Relaxed structures: amorphous Ge0.5Nb0.5O1.93N0.21 on 4H-SiC

The learned potential PET-MAD made the insulator by melting and quenching. DFT then relaxed each cell, the stacks only partly.

A periodic stack with two interfaces, and hydrogen caps where the channel is cut (C120Ge16H24N8Nb16O72Si120), relaxed in r2SCAN:
376
Lattice="9.2284 5.328 0 -9.2284 5.328 0 0 0 46.1992" pbc="T T T"
Si -1.55 2.709 0.019
Si 1.515 2.65 0.015
Si -6.188 5.323 -0.004
Si -3.093 5.338 0.014
Si 6.177 5.337 0.015
Si -0.027 10.637 0.019
Si -0.033 5.325 0.056
Si 4.599 7.967 0.051
C -3.066 1.778 0.639
C -0.027 1.769 0.621
C 3.059 1.773 0.63
C -4.641 4.439 0.592
C 1.525 4.43 0.606
C 4.625 4.459 0.623
C -3.103 7.122 0.576
C 3.058 7.084 0.63
C 1.514 9.73 0.597
C -1.545 9.754 0.616
C -1.561 4.451 0.676
C -0.038 7.097 0.651
Si -3.071 1.774 2.524
Si -0.006 1.774 2.517
Si 3.076 1.775 2.512
Si -4.621 4.442 2.506
Si -1.542 4.441 2.536
Si 1.538 4.436 2.512
Si 4.618 4.444 2.511
Si -3.079 7.109 2.492
Si -0.01 7.104 2.522
Si 3.071 7.098 2.518
Si -1.538 9.763 2.515
Si 1.533 9.757 2.505
C -1.538 0.888 3.142
C 1.538 0.888 3.142
C -6.152 3.552 3.142
C -3.076 3.552 3.142
C 0 3.552 3.142
C 3.076 3.552 3.142
C 6.152 3.552 3.142
C -4.614 6.216 3.142
C -1.538 6.216 3.142
C 1.538 6.216 3.142
C 4.614 6.216 3.142
C 0 8.88 3.142
Si -1.538 0.888 5.036
Si 1.538 0.888 5.036
Si -6.152 3.552 5.036
Si -3.076 3.552 5.036
Si 0 3.552 5.036
Si 3.076 3.552 5.036
Si 6.152 3.552 5.036
Si -4.614 6.216 5.036
Si -1.538 6.216 5.036
Si 1.538 6.216 5.036
Si 4.614 6.216 5.036
Si 0 8.88 5.036
C -3.076 1.776 5.666
C 0 1.776 5.666
C 3.076 1.776 5.666
C -7.69 4.44 5.666
C -4.614 4.44 5.666
C -1.538 4.44 5.666
C 1.538 4.44 5.666
C 4.614 4.44 5.666
C 7.69 4.44 5.666
C -3.076 7.104 5.666
C 0 7.104 5.666
C 3.076 7.104 5.666
Si -3.076 1.776 7.554
Si 0 1.776 7.554
Si 3.076 1.776 7.554
Si -7.69 4.44 7.554
Si -4.614 4.44 7.554
Si -1.538 4.44 7.554
Si 1.538 4.44 7.554
Si 4.614 4.44 7.554
Si 7.69 4.44 7.554
Si -3.076 7.104 7.554
Si 0 7.104 7.554
Si 3.076 7.104 7.554
C 0 0 8.178
C -4.614 2.664 8.178
C -1.538 2.664 8.178
C 1.538 2.664 8.178
C 4.614 2.664 8.178
C -6.152 5.328 8.178
C -3.076 5.328 8.178
C 0 5.328 8.178
C 3.076 5.328 8.178
C 6.152 5.328 8.178
C -1.538 7.992 8.178
C 1.538 7.992 8.178
Si 0 0 10.071
Si -4.614 2.664 10.071
Si -1.538 2.664 10.071
Si 1.538 2.664 10.071
Si 4.614 2.664 10.071
Si -6.152 5.328 10.071
Si -3.076 5.328 10.071
Si 0 5.328 10.071
Si 3.076 5.328 10.071
Si 6.152 5.328 10.071
Si -1.538 7.992 10.071
Si 1.538 7.992 10.071
C -3.076 1.776 10.702
C 0 1.776 10.702
C 3.076 1.776 10.702
C -7.69 4.44 10.702
C -4.614 4.44 10.702
C -1.538 4.44 10.702
C 1.538 4.44 10.702
C 4.614 4.44 10.702
C 7.69 4.44 10.702
C -3.076 7.104 10.702
C 0 7.104 10.702
C 3.076 7.104 10.702
H -3.076 1.776 11.772
H 0 1.776 11.772
H 3.076 1.776 11.772
H -7.69 4.44 11.772
H -4.614 4.44 11.772
H -1.538 4.44 11.772
H 1.538 4.44 11.772
H 4.614 4.44 11.772
H 7.69 4.44 11.772
H -3.076 7.104 11.772
H 0 7.104 11.772
H 3.076 7.104 11.772
H -3.076 1.776 15.632
H 0 1.776 15.632
H 3.076 1.776 15.632
H -7.69 4.44 15.632
H -4.614 4.44 15.632
H -1.538 4.44 15.632
H 1.538 4.44 15.632
H 4.614 4.44 15.632
H 7.69 4.44 15.632
H -3.076 7.104 15.632
H 0 7.104 15.632
H 3.076 7.104 15.632
C -3.076 1.776 16.702
C 0 1.776 16.702
C 3.076 1.776 16.702
C -7.69 4.44 16.702
C -4.614 4.44 16.702
C -1.538 4.44 16.702
C 1.538 4.44 16.702
C 4.614 4.44 16.702
C 7.69 4.44 16.702
C -3.076 7.104 16.702
C 0 7.104 16.702
C 3.076 7.104 16.702
Si 0 0 17.333
Si -4.614 2.664 17.333
Si -1.538 2.664 17.333
Si 1.538 2.664 17.333
Si 4.614 2.664 17.333
Si -6.152 5.328 17.333
Si -3.076 5.328 17.333
Si 0 5.328 17.333
Si 3.076 5.328 17.333
Si 6.152 5.328 17.333
Si -1.538 7.992 17.333
Si 1.538 7.992 17.333
C 0 0 19.227
C -4.614 2.664 19.227
C -1.538 2.664 19.227
C 1.538 2.664 19.227
C 4.614 2.664 19.227
C -6.152 5.328 19.227
C -3.076 5.328 19.227
C 0 5.328 19.227
C 3.076 5.328 19.227
C 6.152 5.328 19.227
C -1.538 7.992 19.227
C 1.538 7.992 19.227
Si -3.076 1.776 19.85
Si 0 1.776 19.85
Si 3.076 1.776 19.85
Si -7.69 4.44 19.85
Si -4.614 4.44 19.85
Si -1.538 4.44 19.85
Si 1.538 4.44 19.85
Si 4.614 4.44 19.85
Si 7.69 4.44 19.85
Si -3.076 7.104 19.85
Si 0 7.104 19.85
Si 3.076 7.104 19.85
C -3.076 1.776 21.738
C 0 1.776 21.738
C 3.076 1.776 21.738
C -7.69 4.44 21.738
C -4.614 4.44 21.738
C -1.538 4.44 21.738
C 1.538 4.44 21.738
C 4.614 4.44 21.738
C 7.69 4.44 21.738
C -3.076 7.104 21.738
C 0 7.104 21.738
C 3.076 7.104 21.738
Si -1.538 0.888 22.369
Si 1.538 0.888 22.369
Si -6.152 3.552 22.369
Si -3.076 3.552 22.369
Si 0 3.552 22.369
Si 3.076 3.552 22.369
Si 6.152 3.552 22.369
Si -4.614 6.216 22.369
Si -1.538 6.216 22.369
Si 1.538 6.216 22.369
Si 4.614 6.216 22.369
Si 0 8.88 22.369
C -1.538 0.888 24.262
C 1.538 0.888 24.262
C -6.152 3.552 24.262
C -3.076 3.552 24.262
C 0 3.552 24.262
C 3.076 3.552 24.262
C 6.152 3.552 24.262
C -4.614 6.216 24.262
C -1.538 6.216 24.262
C 1.538 6.216 24.262
C 4.614 6.216 24.262
C 0 8.88 24.262
Si -3.073 1.778 24.901
Si 0.002 1.773 24.887
Si -7.693 4.443 24.92
Si -4.609 4.442 24.915
Si -1.529 4.439 24.876
Si 1.537 4.434 24.88
Si 4.613 4.437 24.884
Si 7.694 4.442 24.88
Si -6.148 7.101 24.9
Si -3.075 7.103 24.912
Si 0 7.102 24.881
Si 3.082 7.109 24.884
C 0.013 1.774 26.746
C -1.505 4.441 26.738
C 7.695 4.446 26.748
C -3.064 1.786 26.813
C -7.689 4.446 26.847
C -4.587 4.449 26.835
C 1.551 4.43 26.758
C 4.617 4.438 26.77
C -6.132 7.101 26.784
C -3.062 7.108 26.827
C 0.014 7.099 26.762
C 3.098 7.116 26.761
Si 3.085 5.327 27.347
Si 6.15 5.324 27.349
Si 1.549 2.646 27.388
Si -4.604 2.667 27.417
Si -1.495 2.68 27.415
Si 4.613 2.671 27.437
Si -3.004 5.319 27.428
Si 0.021 5.319 27.354
Si -1.505 8.005 27.378
Si 1.55 7.981 27.396
Si -0.022 0.03 27.451
Si -6.136 5.341 27.451
O 1.537 2.554 29.011
O 4.557 2.721 29.048
O -2.686 5.225 29.029
O 6.137 5.229 29.012
O 2.998 5.376 28.981
O 1.557 7.79 29.029
O -1.391 8.16 29.017
N -1.299 2.792 29.108
O -6.069 5.299 29.074
O 0.124 5.366 29.061
O 4.604 7.97 29.103
N -0.254 0.148 29.175
Ge 1.646 6.174 29.763
Ge 0.205 1.847 29.995
Nb 7.479 4.416 30.033
Nb -1.465 4.379 30.34
Ge 4.628 2.903 30.788
Ge -6.353 5.671 30.759
Nb -4.594 2.879 30.949
O 1.348 0.989 31.206
O -0.2 3.201 31.192
O -2.984 8.726 31.184
O -3.17 3.914 31.278
O -5.043 6.647 31.401
O -5.973 4.048 31.48
O 3.616 4.113 31.497
N 1.883 6.306 31.484
O 7.885 5.386 31.681
O -1.032 5.796 31.651
O 5.4 6.684 31.808
Ge 0.404 6.231 32.508
Ge 6.734 6.079 32.767
Nb 2.911 5.028 33.062
O 0.282 7.756 33.431
O -1.475 1.999 33.542
O 1.044 5.038 33.648
O 3.558 6.497 33.717
O 6.123 5.136 34.1
O 3.678 3.719 34.31
O 1.527 1.99 34.585
O 0.148 10.421 34.582
Nb 1.057 8.846 34.72
Nb -0.297 1.735 34.939
O -6.304 3.817 34.941
Ge 3.143 2.347 35.147
O -5.165 6.185 35.096
O -3.102 4.31 35.233
O -0.423 3.423 35.837
Ge 6.463 5.12 35.816
Nb -4.826 4.495 35.93
O -2.237 8.804 36.114
O -1.512 0.959 36.222
Ge -1.63 4.582 36.224
O -1.105 6.227 36.192
O 0.619 8.18 36.344
O 3.098 2.725 36.869
O 5.172 5.513 36.925
O -4.802 2.787 37.02
Nb -1.156 7.834 37.307
O -7.728 5.827 37.474
N -4.857 5.487 37.734
O -2.258 4.3 37.829
Ge -6.205 6.688 37.948
Nb 4.67 6.779 38.285
O -0.747 9.492 38.259
O -2.561 7.151 38.359
Ge -3.237 5.551 38.605
Ge -8.687 5.165 38.784
O 3.01 6.077 38.947
O 0.152 6.849 38.851
O 6.206 6.172 39.362
N 2.534 2.036 39.546
O -4.541 2.865 39.648
O -0.225 1.167 39.788
Nb 1.329 5.986 39.856
O 1.57 9.596 39.872
O 0.737 4.227 40.039
O -2.954 5.117 40.245
Ge 7.463 5.822 40.469
Nb 1.53 2.606 40.84
O -5.289 5.636 40.832
O -1.575 9.499 40.927
Nb -4.269 3.991 41.085
Ge -6.848 4.926 41.294
O 1.397 6.448 41.706
O -5.996 3.576 42.018
O 2.771 3.582 41.985
N 1.419 0.921 42.093
O 7.444 6.183 42.277
N -2.946 3.449 42.432
N 4.624 5.977 42.39
O -1.127 5.691 42.501
O -0.106 8.527 42.487
O 5.864 3.529 42.619
Nb -1.712 9.514 42.927
Nb 4.065 4.264 43.172
Nb 0.265 6.86 43.2
Nb 5.801 7.046 43.306
Ge -1.884 4.483 43.58
Ge 1.458 0.892 43.865
O 0.005 0.022 44.526
O 6.342 5.391 44.538
O -1.427 8.082 44.5
O 1.435 2.511 44.562
O -1.615 2.883 44.558
O 4.411 2.881 44.559
O 3.096 5.192 44.555
O -3.041 5.334 44.585
O -0.169 5.315 44.614
O -6.371 5.391 44.553
O 1.402 7.598 44.578
O 4.667 7.79 44.639
Si -1.548 7.99 46.147
Si 4.573 2.692 46.166
Si 3.074 5.31 46.194
Si 1.506 7.918 46.193

A periodic stack with two interfaces, and hydrogen caps where the channel is cut (C120Ge16H24N8Nb16O72Si120), relaxed in r2SCAN:
376
Lattice="9.2284 5.328 0 -9.2284 5.328 0 0 0 46.2685" pbc="T T T"
Si -1.547 2.663 0.017
Si 3.057 5.342 0.025
Si 1.541 7.976 0.002
Si -3.052 5.319 0.067
Si -0.001 5.337 0.098
Si 4.608 7.977 0.072
C 0.016 1.768 0.542
C -4.614 4.441 0.603
C 4.595 4.401 0.586
C 7.668 4.436 0.593
C -6.148 7.088 0.585
C -0.004 7.123 0.619
C 6.154 7.082 0.609
C 1.539 9.757 0.604
C -1.534 4.419 0.69
C 1.537 4.455 0.673
C -3.046 7.09 0.656
C 3.073 7.109 0.68
Si 0.005 1.773 2.49
Si -4.618 4.442 2.513
Si -1.538 4.435 2.546
Si 1.541 4.443 2.536
Si 4.61 4.429 2.498
Si -6.151 7.1 2.496
Si -3.066 7.104 2.525
Si -0.003 7.113 2.515
Si 3.072 7.105 2.538
Si 6.154 7.097 2.515
Si -1.544 9.762 2.498
Si 1.541 9.765 2.504
C -1.538 0.888 3.142
C 1.538 0.888 3.142
C -6.152 3.552 3.142
C -3.076 3.552 3.142
C 0 3.552 3.142
C 3.076 3.552 3.142
C 6.152 3.552 3.142
C -4.614 6.216 3.142
C -1.538 6.216 3.142
C 1.538 6.216 3.142
C 4.614 6.216 3.142
C 0 8.88 3.142
Si -1.538 0.888 5.036
Si 1.538 0.888 5.036
Si -6.152 3.552 5.036
Si -3.076 3.552 5.036
Si 0 3.552 5.036
Si 3.076 3.552 5.036
Si 6.152 3.552 5.036
Si -4.614 6.216 5.036
Si -1.538 6.216 5.036
Si 1.538 6.216 5.036
Si 4.614 6.216 5.036
Si 0 8.88 5.036
C -3.076 1.776 5.666
C 0 1.776 5.666
C 3.076 1.776 5.666
C -7.69 4.44 5.666
C -4.614 4.44 5.666
C -1.538 4.44 5.666
C 1.538 4.44 5.666
C 4.614 4.44 5.666
C 7.69 4.44 5.666
C -3.076 7.104 5.666
C 0 7.104 5.666
C 3.076 7.104 5.666
Si -3.076 1.776 7.554
Si 0 1.776 7.554
Si 3.076 1.776 7.554
Si -7.69 4.44 7.554
Si -4.614 4.44 7.554
Si -1.538 4.44 7.554
Si 1.538 4.44 7.554
Si 4.614 4.44 7.554
Si 7.69 4.44 7.554
Si -3.076 7.104 7.554
Si 0 7.104 7.554
Si 3.076 7.104 7.554
C 0 0 8.178
C -4.614 2.664 8.178
C -1.538 2.664 8.178
C 1.538 2.664 8.178
C 4.614 2.664 8.178
C -6.152 5.328 8.178
C -3.076 5.328 8.178
C 0 5.328 8.178
C 3.076 5.328 8.178
C 6.152 5.328 8.178
C -1.538 7.992 8.178
C 1.538 7.992 8.178
Si 0 0 10.071
Si -4.614 2.664 10.071
Si -1.538 2.664 10.071
Si 1.538 2.664 10.071
Si 4.614 2.664 10.071
Si -6.152 5.328 10.071
Si -3.076 5.328 10.071
Si 0 5.328 10.071
Si 3.076 5.328 10.071
Si 6.152 5.328 10.071
Si -1.538 7.992 10.071
Si 1.538 7.992 10.071
C -3.076 1.776 10.702
C 0 1.776 10.702
C 3.076 1.776 10.702
C -7.69 4.44 10.702
C -4.614 4.44 10.702
C -1.538 4.44 10.702
C 1.538 4.44 10.702
C 4.614 4.44 10.702
C 7.69 4.44 10.702
C -3.076 7.104 10.702
C 0 7.104 10.702
C 3.076 7.104 10.702
H -3.076 1.776 11.772
H 0 1.776 11.772
H 3.076 1.776 11.772
H -7.69 4.44 11.772
H -4.614 4.44 11.772
H -1.538 4.44 11.772
H 1.538 4.44 11.772
H 4.614 4.44 11.772
H 7.69 4.44 11.772
H -3.076 7.104 11.772
H 0 7.104 11.772
H 3.076 7.104 11.772
H -3.076 1.776 15.632
H 0 1.776 15.632
H 3.076 1.776 15.632
H -7.69 4.44 15.632
H -4.614 4.44 15.632
H -1.538 4.44 15.632
H 1.538 4.44 15.632
H 4.614 4.44 15.632
H 7.69 4.44 15.632
H -3.076 7.104 15.632
H 0 7.104 15.632
H 3.076 7.104 15.632
C -3.076 1.776 16.702
C 0 1.776 16.702
C 3.076 1.776 16.702
C -7.69 4.44 16.702
C -4.614 4.44 16.702
C -1.538 4.44 16.702
C 1.538 4.44 16.702
C 4.614 4.44 16.702
C 7.69 4.44 16.702
C -3.076 7.104 16.702
C 0 7.104 16.702
C 3.076 7.104 16.702
Si 0 0 17.333
Si -4.614 2.664 17.333
Si -1.538 2.664 17.333
Si 1.538 2.664 17.333
Si 4.614 2.664 17.333
Si -6.152 5.328 17.333
Si -3.076 5.328 17.333
Si 0 5.328 17.333
Si 3.076 5.328 17.333
Si 6.152 5.328 17.333
Si -1.538 7.992 17.333
Si 1.538 7.992 17.333
C 0 0 19.227
C -4.614 2.664 19.227
C -1.538 2.664 19.227
C 1.538 2.664 19.227
C 4.614 2.664 19.227
C -6.152 5.328 19.227
C -3.076 5.328 19.227
C 0 5.328 19.227
C 3.076 5.328 19.227
C 6.152 5.328 19.227
C -1.538 7.992 19.227
C 1.538 7.992 19.227
Si -3.076 1.776 19.85
Si 0 1.776 19.85
Si 3.076 1.776 19.85
Si -7.69 4.44 19.85
Si -4.614 4.44 19.85
Si -1.538 4.44 19.85
Si 1.538 4.44 19.85
Si 4.614 4.44 19.85
Si 7.69 4.44 19.85
Si -3.076 7.104 19.85
Si 0 7.104 19.85
Si 3.076 7.104 19.85
C -3.076 1.776 21.738
C 0 1.776 21.738
C 3.076 1.776 21.738
C -7.69 4.44 21.738
C -4.614 4.44 21.738
C -1.538 4.44 21.738
C 1.538 4.44 21.738
C 4.614 4.44 21.738
C 7.69 4.44 21.738
C -3.076 7.104 21.738
C 0 7.104 21.738
C 3.076 7.104 21.738
Si -1.538 0.888 22.369
Si 1.538 0.888 22.369
Si -6.152 3.552 22.369
Si -3.076 3.552 22.369
Si 0 3.552 22.369
Si 3.076 3.552 22.369
Si 6.152 3.552 22.369
Si -4.614 6.216 22.369
Si -1.538 6.216 22.369
Si 1.538 6.216 22.369
Si 4.614 6.216 22.369
Si 0 8.88 22.369
C -1.538 0.888 24.262
C 1.538 0.888 24.262
C -6.152 3.552 24.262
C -3.076 3.552 24.262
C 0 3.552 24.262
C 3.076 3.552 24.262
C 6.152 3.552 24.262
C -4.614 6.216 24.262
C -1.538 6.216 24.262
C 1.538 6.216 24.262
C 4.614 6.216 24.262
C 0 8.88 24.262
Si -3.073 1.776 24.916
Si 0 1.769 24.913
Si 3.077 1.776 24.891
Si -7.695 4.449 24.906
Si -4.613 4.433 24.874
Si -1.537 4.436 24.878
Si 1.546 4.443 24.902
Si 4.604 4.442 24.916
Si 7.689 4.444 24.887
Si -3.077 7.102 24.871
Si 0.003 7.104 24.881
Si 3.072 7.103 24.891
C -4.608 4.423 26.741
C -1.537 4.44 26.745
C -3.076 7.1 26.742
C -0.001 1.759 26.797
C 7.676 4.439 26.76
C -7.703 4.463 26.829
C 1.556 4.454 26.771
C -6.134 7.099 26.772
C 0.001 7.116 26.77
C 3.067 7.12 26.767
C -3.078 1.778 26.852
C 4.59 4.454 26.855
Si -3.069 5.313 27.334
Si -1.546 7.977 27.342
Si -4.629 2.674 27.409
Si -1.519 2.676 27.431
Si -6.124 5.325 27.37
Si 0.005 5.338 27.352
Si 6.148 5.319 27.431
Si -4.607 7.985 27.376
Si 1.525 8.009 27.387
Si 1.569 2.655 27.454
Si 9.193 5.326 27.465
Si 3.042 5.371 27.483
O -5.902 5.329 29.008
O -0.008 5.265 28.975
O -3.199 5.362 28.972
O -1.577 8.017 28.989
O 1.585 8.018 29.043
N 1.595 2.69 29.125
O -1.388 2.809 29.066
O 6.225 5.189 29.092
O -4.509 7.838 29.052
O 4.464 8.009 29.07
O -0.235 10.476 29.135
O 3.048 5.649 29.153
Ge 0.173 3.587 29.564
Ge -1.655 9.592 29.726
Ge 3.009 7.321 29.775
Nb -4.554 6.231 29.989
O -0.028 4.021 31.26
O -5.928 6.515 31.321
O -1.925 9.065 31.407
O 2.992 7.863 31.487
N -3.338 5.855 31.673
Ge -0.853 3.256 32.504
O 6.212 5.941 32.582
O -2.653 3.22 32.742
O 0.599 7.087 32.665
O -0.284 1.652 32.816
Ge -6.468 5.98 32.839
Ge 1.846 8.343 32.755
Ge 6.561 4.268 32.875
N -7.876 4.792 32.983
Nb -3.19 5.268 33.314
O 5.072 3.573 33.598
O 2.211 4.803 33.566
O 2.32 2.163 33.661
O -0.675 4.549 33.692
O -5.057 5.364 33.712
Ge 0.704 5.688 33.708
Ge -3.009 1.796 33.87
O -1.344 9.65 34.108
Nb -0.061 0.382 34.224
O -2.194 6.691 34.275
O 2.509 8.153 34.403
Nb 3.359 3.573 34.451
O 4.661 6.884 34.571
N -1.663 1.78 35.133
O -3.553 3.861 35.178
O 0.432 6.237 35.328
O 0.951 0.566 35.754
Nb 3.8 8.142 35.773
Nb -1.334 6.711 35.947
O 3.2 2.212 35.991
O 3.373 4.734 35.956
O -5.819 4.606 36.344
Nb -2.358 3.077 36.445
O -3.005 7.725 36.58
O -1.736 5.093 36.703
O -0.341 8.152 36.864
Nb -6.672 6.139 37.018
O -3.874 2.314 37.131
N 2.599 7.229 37.19
Nb 2.948 5.323 37.774
Ge 1.133 8.163 37.824
O 1.417 4.303 37.932
O -1.226 2.925 38.118
Nb -3.889 7.871 38.147
O 4.554 4.217 38.214
O -7.656 4.524 38.24
O -5.134 6.496 38.262
O 1.373 1.651 38.425
Nb 0.223 3.277 39.141
O 0.506 7.436 39.316
O -2.483 7.721 39.377
O 2.972 5.663 39.668
O -0.667 9.887 39.746
Nb -8.25 5.567 39.952
Ge -0.915 8.184 40.075
O -0.144 4.815 40.21
O 0.171 1.939 40.489
O -6.552 5.453 40.588
Ge 2.968 5.292 41.353
O 2.578 3.618 41.694
Ge -0.182 5.785 41.731
N -0.924 7.562 41.789
O 0.808 9.765 41.913
O 1.586 6.189 42.116
N 4.329 6.003 42.3
O 5.563 3.318 42.358
O 7.392 5.126 42.389
O 3.212 8.722 42.438
O -1.83 5.403 42.522
O -4.532 6.009 42.465
Nb -6.194 5.312 42.621
O 1.655 1.326 42.689
O 0.005 3.909 42.657
Ge 5.678 4.993 42.927
Ge 1.492 3.006 42.958
Nb -0.521 9.351 43.112
Nb -3.001 7.132 43.311
Nb 3.152 7.227 43.588
Ge -1.355 4.396 43.928
N -1.616 7.978 44.431
O -1.604 2.81 44.627
O -6.18 5.244 44.571
O 6.006 5.32 44.609
O -4.347 7.659 44.647
O 1.605 7.928 44.603
O -0.033 10.4 44.617
O 1.748 3.007 44.67
O -2.862 5.31 44.682
O -0.113 5.34 44.742
O 3.007 5.57 44.682
O 4.492 7.904 44.685
Si -6.162 5.313 46.207
Si 6.112 5.303 46.238
Si -4.576 7.924 46.25
Si -1.544 7.986 46.201
Si 1.574 2.712 46.259
Si -0.005 10.616 46.255
